Relaxed surfaces of Sc9Mg3O2 (P-3m1)

Miller indices refer to the conventional cell with roughly a = 6.4 Å, c = 7.9 Å. A slab's termination, or an adsorbate's site, needn't be the most stable one. Unless it was free, the lattice is the bulk crystal's, which may come from another functional.

A (10-11) slab with H added as an adsorbate (HMg6O4Sc18), relaxed in RPBE with the first 14 atoms held:
29
Lattice="6.4828 0 0 3.2414 9.7254 0 0 0 21.8616" pbc="T T F"
Sc 3.241 0.007 6.343
Mg 3.241 3.244 6.366
Sc 6.483 3.249 6.366
Sc 3.241 6.477 6.406
Mg 6.483 6.494 6.377
Mg 3.241 9.716 6.409
Sc 1.594 1.666 8.53
Sc 4.889 1.666 8.53
O 6.483 3.293 8.507
Sc 1.621 4.864 8.542
Sc 4.862 4.864 8.542
O 3.241 6.435 8.577
Sc 4.835 8.062 8.554
Sc 8.13 8.062 8.554
Sc 3.237 6.511 10.823
Sc 6.486 9.684 10.837
Mg 6.483 0.016 10.85
Mg 3.239 3.236 10.885
Sc 6.484 3.252 10.853
Mg 6.479 6.472 10.862
H 6.489 3.22 13.012
Sc 1.646 4.94 13.046
Sc 4.818 4.943 13.05
Sc 1.657 1.521 13.057
Sc 4.827 1.532 13.055
O 3.235 6.577 13.108
Sc 4.864 8.107 13.116
Sc 8.101 8.11 13.126
O 6.483 9.631 13.156

A (10-11) slab with H added as an adsorbate (HMg6O4Sc18), relaxed in RPBE with the first 14 atoms held:
29
Lattice="6.4828 0 0 3.2414 9.7254 0 0 0 21.8616" pbc="T T F"
Sc 3.241 0.007 6.343
Mg 3.241 3.244 6.366
Sc 6.483 3.249 6.366
Sc 3.241 6.477 6.406
Mg 6.483 6.494 6.377
Mg 3.241 9.716 6.409
Sc 1.594 1.666 8.53
Sc 4.889 1.666 8.53
O 6.483 3.293 8.507
Sc 1.621 4.864 8.542
Sc 4.862 4.864 8.542
O 3.241 6.435 8.577
Sc 4.835 8.062 8.554
Sc 8.13 8.062 8.554
Mg 3.264 3.243 10.82
Sc 6.495 3.265 10.822
Sc 3.131 6.509 10.819
Sc 6.604 9.654 10.838
Mg 0.077 0.059 10.879
Mg 6.417 6.418 10.893
Sc 4.858 8.103 13.049
Sc 2.164 1.594 13.106
O 3.256 6.708 13.055
O 6.47 9.45 13.141
Sc 4.413 4.88 13.165
Sc 8.084 8.073 13.176
Sc 5.539 1.999 13.428
Sc 7.445 4.527 13.427
H 5.718 3.861 14.401

A (10-11) slab with OH added as an adsorbate (HMg6O5Sc18), relaxed in RPBE with the first 14 atoms held:
30
Lattice="6.4828 0 0 3.2414 9.7254 0 0 0 21.8616" pbc="T T F"
Sc 3.241 0.007 6.343
Mg 3.241 3.244 6.366
Sc 6.483 3.249 6.366
Sc 3.241 6.477 6.406
Mg 6.483 6.494 6.377
Mg 3.241 9.716 6.409
Sc 1.594 1.666 8.53
Sc 4.889 1.666 8.53
O 6.483 3.293 8.507
Sc 1.621 4.864 8.542
Sc 4.862 4.864 8.542
O 3.241 6.435 8.577
Sc 4.835 8.062 8.554
Sc 8.13 8.062 8.554
Mg 6.483 0.017 10.798
Sc 6.483 3.241 10.848
Sc 3.241 6.506 10.835
Mg 3.241 3.241 10.909
Mg 6.483 6.466 10.883
Sc 6.483 9.695 10.872
Sc 1.651 1.513 13.112
Sc 4.834 1.513 13.113
Sc 1.653 4.949 13.109
Sc 4.829 4.95 13.109
O 3.241 6.559 13.125
Sc 4.854 8.132 13.136
Sc 8.112 8.132 13.137
O 6.483 9.645 13.224
O 3.242 9.638 14.111
H 3.243 9.666 15.093

A (10-11) slab with OH added as an adsorbate (HMg6O5Sc18), relaxed in RPBE with the first 14 atoms held:
30
Lattice="6.4828 0 0 3.2414 9.7254 0 0 0 21.8616" pbc="T T F"
Sc 3.241 0.007 6.343
Mg 3.241 3.244 6.366
Sc 6.483 3.249 6.366
Sc 3.241 6.477 6.406
Mg 6.483 6.494 6.377
Mg 3.241 9.716 6.409
Sc 1.594 1.666 8.53
Sc 4.889 1.666 8.53
O 6.483 3.293 8.507
Sc 1.621 4.864 8.542
Sc 4.862 4.864 8.542
O 3.241 6.435 8.577
Sc 4.835 8.062 8.554
Sc 8.13 8.062 8.554
Mg 3.241 3.234 10.822
Sc 3.242 6.459 10.838
Sc 3.243 0.003 10.86
Mg 6.484 0.01 10.874
Sc 6.484 3.261 10.859
Mg 6.483 6.477 10.885
Sc 1.686 1.57 13.126
Sc 4.806 1.573 13.122
Sc 1.679 4.902 13.123
Sc 4.806 4.899 13.12
O 3.24 6.518 13.131
Sc 4.867 8.106 13.103
Sc 8.095 8.11 13.106
O 6.483 9.683 13.192
O 3.237 3.246 14.074
H 3.237 3.247 15.057

A (10-11) slab with OH added as an adsorbate (HMg6O5Sc18), relaxed in RPBE with the first 14 atoms held:
30
Lattice="6.4828 0 0 3.2414 9.7254 0 0 0 21.8616" pbc="T T F"
Sc 3.241 0.007 6.343
Mg 3.241 3.244 6.366
Sc 6.483 3.249 6.366
Sc 3.241 6.477 6.406
Mg 6.483 6.494 6.377
Mg 3.241 9.716 6.409
Sc 1.594 1.666 8.53
Sc 4.889 1.666 8.53
O 6.483 3.293 8.507
Sc 1.621 4.864 8.542
Sc 4.862 4.864 8.542
O 3.241 6.435 8.577
Sc 4.835 8.062 8.554
Sc 8.13 8.062 8.554
Sc 3.241 0.006 10.793
Mg 6.483 0.026 10.814
Sc 6.482 3.303 10.838
Sc 3.241 6.443 10.839
Mg 3.241 3.244 10.898
Mg 6.483 6.463 10.889
Sc 1.672 1.522 13.039
Sc 4.811 1.521 13.036
Sc 4.851 8.16 12.988
Sc 8.114 8.161 12.988
O 3.242 6.503 13.07
O 6.482 9.662 13.155
Sc 4.908 4.958 13.289
Sc 8.059 4.958 13.288
O 6.483 4.994 14.711
H 6.484 4.207 15.292

A (10-11) slab with OH added as an adsorbate (HMg6O5Sc18), relaxed in RPBE with the first 14 atoms held:
30
Lattice="6.4828 0 0 3.2414 9.7254 0 0 0 21.8616" pbc="T T F"
O 3.241 6.558 6.248
O 6.483 9.652 6.18
Sc 1.659 1.529 6.266
Sc 4.824 1.529 6.266
Sc 1.658 4.944 6.286
Sc 4.825 4.944 6.286
Sc 4.866 8.107 6.253
Sc 8.1 8.107 6.253
Mg 6.483 0.014 8.537
Mg 3.241 3.229 8.518
Sc 3.241 6.484 8.527
Mg 6.483 6.484 8.527
Sc 6.483 9.71 8.477
Sc 6.483 3.259 8.577
O 3.241 6.426 10.748
O 6.483 3.285 10.843
Sc 4.868 4.854 10.842
Sc 8.097 4.854 10.842
Sc 4.842 8.079 10.833
Sc 8.124 8.079 10.833
Sc 1.594 1.667 10.855
Sc 4.887 1.667 10.854
Sc 3.241 6.467 12.931
Mg 3.241 9.692 12.947
Sc 3.241 0.028 13.017
Mg 3.241 3.251 12.963
Mg 6.483 6.528 12.972
Sc 6.479 3.252 13.265
O 6.453 3.241 15.149
H 6.41 3.226 16.11

A (10-11) slab with Mg3Sc3 beyond the crystal's formula (Mg9O4Sc21), relaxed in r2SCAN:
34
Lattice="6.3954 0 0 3.1977 9.5961 0 0 0 24.0573" pbc="T T F"
Mg 6.395 0.009 7.645
Mg 3.198 3.195 7.615
Sc 3.198 6.396 7.634
Mg 6.395 6.401 7.611
Sc 6.395 9.595 7.572
Sc 6.395 3.207 7.656
Sc 1.573 1.64 9.764
Sc 4.822 1.64 9.764
O 6.395 3.249 9.811
Sc 1.601 4.802 9.764
Sc 4.795 4.802 9.764
O 3.198 6.356 9.777
Sc 4.773 7.96 9.752
Sc 8.018 7.96 9.752
Mg 3.198 3.203 12.029
Sc 6.395 3.203 12.029
Sc 3.198 6.384 12
Mg 6.395 6.41 12.039
Mg 3.198 9.592 12.018
Sc 3.198 0.021 12.057
O 6.395 3.156 14.247
O 3.198 0.049 14.28
Sc 1.601 1.603 14.294
Sc 4.795 1.603 14.294
Sc 4.822 4.766 14.294
Sc 7.968 4.766 14.294
Sc 4.82 8.041 14.305
Sc 7.97 8.041 14.305
Sc 3.198 0.009 16.423
Mg 6.395 0.005 16.446
Mg 3.198 3.211 16.442
Sc 6.395 3.199 16.401
Mg 6.395 6.397 16.413
Sc 3.198 6.407 16.485

A (10-11) slab with Mg9Sc15 beyond the crystal's formula (Mg18O6Sc42), relaxed in r2SCAN:
66
Lattice="10.1149 0 0 -4.0437 12.1348 0 0 0 24.0573" pbc="T T F"
Sc 9.089 3.037 7.535
Sc 5.098 5.066 7.52
Sc 7.074 9.09 7.534
Sc 3.027 1.007 7.641
Mg 6.059 2.01 7.605
Mg 2.035 4.048 7.604
Mg -1.988 6.082 7.627
Mg 4.047 8.096 7.606
Mg -0.002 10.11 7.595
Sc 3.031 11.121 7.628
Mg 6.068 12.133 7.614
Sc 1.034 7.087 7.652
Sc 8.067 0.973 9.737
Sc 4.038 3.001 9.743
Sc 7.092 4.039 9.732
Sc 6.078 7.084 9.736
Sc -0.965 8.087 9.75
Sc 5.017 10.125 9.744
Sc 1.002 12.123 9.747
O 3.05 0.994 9.806
Sc 1.046 2.005 9.754
Sc 0.041 5.099 9.751
Sc 3.025 6.086 9.754
O 1.045 7.111 9.824
Sc 2.022 9.109 9.759
Sc -2.007 11.147 9.753
O 2.995 11.11 9.778
Sc 3.037 0.996 12.021
Mg 6.07 2.016 12.029
Sc -0.997 3.041 12.029
Mg 2.028 4.046 12.029
Sc 5.052 5.052 12.029
Mg -2.015 6.076 12.028
Sc 1.018 7.097 12.036
Mg 4.064 8.099 12.037
Mg 0.006 10.114 12.029
Sc 3.014 11.112 11.991
Mg 6.062 12.128 12.021
Sc -3.003 9.115 12.067
O 3.01 0.981 14.233
Sc 5.02 0.005 14.307
Sc 8.092 1.008 14.321
Sc 1.03 2.006 14.303
Sc 4.014 2.993 14.307
Sc 7.078 4.053 14.326
Sc 0.017 5.092 14.314
Sc 3.009 6.088 14.303
O 1.005 7.098 14.251
Sc 6.103 7.119 14.321
Sc -0.991 8.104 14.311
O -2.984 9.117 14.279
Sc 2.018 9.08 14.304
Sc 5.109 10.102 14.314
Sc -2.011 11.119 14.299
Sc 3.021 1.006 16.405
Mg 6.043 2.011 16.431
Sc 1.028 7.086 16.416
Mg 4.058 8.095 16.443
Sc -3.02 9.106 16.429
Sc 9.072 3.027 16.537
Mg 2.02 4.044 16.453
Sc 5.081 5.055 16.522
Mg -2.003 6.082 16.452
Mg 0.014 10.117 16.462
Sc 3.053 11.138 16.524
Mg -4.036 12.131 16.451

A (10-11) slab with Mg6Sc4 beyond the crystal's formula (Mg18O8Sc40), relaxed in r2SCAN:
66
Lattice="6.3954 0 0 0 19.1922 0 0 0 24.0573" pbc="T T F"
Mg 0 6.398 7.531
Mg 0 0 7.641
Sc 3.198 -0.001 7.556
Mg 3.198 3.233 7.571
Sc 0 9.637 7.584
Mg 3.198 9.599 7.624
Mg 0 12.8 7.643
Sc 0 15.983 7.641
Mg 3.198 15.996 7.617
Sc 0 3.191 7.653
Sc 3.198 12.804 7.661
Sc 1.584 1.685 9.726
Sc 4.811 1.685 9.726
Sc 1.616 7.908 9.739
Sc 4.779 7.908 9.739
Sc 1.637 11.202 9.748
Sc 4.758 11.202 9.748
Sc 1.572 17.557 9.741
Sc 4.823 17.557 9.741
O 0 3.285 9.82
Sc 1.592 4.812 9.772
Sc 4.803 4.812 9.772
O 3.198 12.851 9.817
Sc 1.597 14.4 9.784
Sc 4.799 14.4 9.784
O 0 15.954 9.794
O 3.198 6.352 9.971
Mg 0 0.007 11.986
Sc 3.198 0.038 11.979
Sc 0 3.203 12.029
Mg 3.198 3.203 12.029
Sc 0 9.606 12.036
Mg 3.198 9.58 12.013
Mg 0 12.799 12.029
Sc 3.198 12.799 12.029
Sc 0 15.992 12.021
Mg 3.198 16.018 12.045
Mg 0 6.398 12.071
Sc 3.198 6.367 12.078
O 3.198 0.053 14.086
O 0 3.121 14.237
O 3.198 12.747 14.24
Sc 1.592 1.593 14.285
Sc 4.803 1.593 14.285
Sc 1.584 4.72 14.331
Sc 4.811 4.72 14.331
Sc 1.572 8.04 14.316
Sc 4.823 8.04 14.316
O 0 9.643 14.264
Sc 1.597 11.198 14.273
Sc 4.799 11.198 14.273
Sc 1.637 14.395 14.309
Sc 4.758 14.395 14.309
Sc 1.616 17.69 14.318
Sc 4.779 17.69 14.318
Sc 0 3.215 16.404
Mg 0 6.405 16.416
Sc 0 9.615 16.416
Mg 3.198 9.602 16.44
Mg 0 12.797 16.415
Sc 3.198 12.793 16.396
Mg 3.198 15.998 16.433
Mg 0 0.007 16.526
Mg 3.198 3.172 16.487
Sc 3.198 6.406 16.501
Sc 0 15.961 16.473

A (10-11) slab with Mg6Sc12 beyond the crystal's formula (Mg9O2Sc21), relaxed in r2SCAN:
32
Lattice="6.3954 0 0 3.1977 9.5961 0 0 0 24.0573" pbc="T T F"
Sc 3.198 6.43 7.504
Sc 6.395 9.569 7.5
Mg 6.395 0.023 7.596
Mg 3.198 3.202 7.582
Sc 6.395 3.203 7.635
Mg 6.395 6.382 7.597
Sc 1.579 1.629 9.736
Sc 4.816 1.629 9.736
Sc 4.817 4.775 9.735
Sc 7.974 4.775 9.735
Sc 4.797 8.001 9.724
Sc 7.994 8.001 9.724
O 6.395 3.203 9.816
Sc 3.198 0.031 12.03
Mg 6.395 0.004 12.03
Mg 3.198 3.203 12.029
Sc 6.395 3.203 12.029
Sc 3.198 6.374 12.027
Mg 6.395 6.401 12.028
O 6.395 3.203 14.241
Sc 1.579 1.631 14.322
Sc 4.817 1.631 14.322
Sc 4.816 4.776 14.321
Sc 7.974 4.776 14.321
Sc 4.796 8 14.333
Sc 7.995 8 14.333
Sc 6.395 3.203 16.422
Mg 6.395 0.024 16.46
Mg 3.198 3.204 16.476
Mg 6.395 6.382 16.461
Sc 3.198 6.433 16.557
Sc 6.395 9.572 16.554

A (10-11) slab with Mg15Sc33 beyond the crystal's formula (Mg24O6Sc60), relaxed in r2SCAN:
90
Lattice="6.3954 0 0 0 19.1922 0 0 0 28.5802" pbc="T T F"
Sc 0 9.576 7.448
Sc 3.198 12.804 7.445
Sc 0 16.016 7.444
Sc 3.198 6.401 7.474
Mg 3.198 9.596 7.545
Mg 0 12.796 7.528
Mg 3.198 16.004 7.543
Sc 3.198 19.184 7.485
Mg 0 0.029 7.579
Sc 0 3.197 7.625
Mg 3.198 3.195 7.582
Mg 0 6.374 7.568
Sc 1.575 1.623 9.736
Sc 4.82 1.623 9.736
Sc 1.576 4.773 9.714
Sc 4.819 4.773 9.714
Sc 1.595 8.007 9.683
Sc 4.8 8.007 9.683
Sc 1.597 11.204 9.689
Sc 4.798 11.204 9.689
Sc 1.603 14.393 9.671
Sc 4.793 14.393 9.671
Sc 1.603 17.595 9.692
Sc 4.792 17.595 9.692
O 0 3.2 9.812
Sc 0 3.191 12.021
Mg 3.198 3.204 12.021
Mg 0 6.409 12.017
Sc 3.198 6.403 11.986
Mg 3.198 9.599 12.007
Mg 0 12.801 12.009
Sc 0 15.987 11.977
Mg 3.198 15.998 12.023
Mg 0 19.186 12.024
Sc 3.198 0.02 12.086
Sc 0 9.623 12.06
Sc 3.198 12.784 12.064
O 3.198 0.046 14.329
Sc 1.599 1.604 14.29
Sc 4.797 1.604 14.29
O 0 3.163 14.252
Sc 1.573 4.767 14.278
Sc 4.822 4.767 14.278
Sc 1.575 8.047 14.292
Sc 4.821 8.047 14.292
O 0 9.643 14.285
Sc 1.599 11.2 14.29
Sc 4.797 11.2 14.29
O 3.198 12.757 14.295
Sc 1.623 14.354 14.288
Sc 4.772 14.354 14.288
Sc 1.625 17.634 14.302
Sc 4.771 17.634 14.302
Sc 0 3.189 16.495
Sc 0 9.617 16.517
Sc 3.198 12.778 16.521
Mg 0 0.004 16.559
Sc 3.198 0.017 16.559
Mg 3.198 3.215 16.556
Mg 0 6.403 16.557
Sc 3.198 6.414 16.603
Mg 3.198 9.6 16.571
Mg 0 12.802 16.573
Sc 0 15.998 16.594
Mg 3.198 15.992 16.563
O 3.198 0.009 18.768
Sc 1.623 1.586 18.844
Sc 4.773 1.586 18.844
Sc 1.594 4.806 18.888
Sc 4.801 4.806 18.888
Sc 1.595 8.008 18.909
Sc 4.8 8.008 18.909
Sc 1.601 11.197 18.891
Sc 4.795 11.197 18.891
Sc 1.602 14.394 18.897
Sc 4.793 14.394 18.897
Sc 1.622 17.628 18.866
Sc 4.774 17.628 18.866
Mg 0 0.014 20.998
Sc 3.198 0.011 20.955
Mg 3.198 3.179 21.001
Mg 0 6.397 21.037
Mg 0 12.805 21.036
Mg 3.198 16.027 21.012
Sc 0 3.217 21.095
Sc 3.198 6.385 21.136
Sc 0 9.597 21.136
Mg 3.198 9.605 21.052
Sc 3.198 12.825 21.132
Sc 0 16 21.107
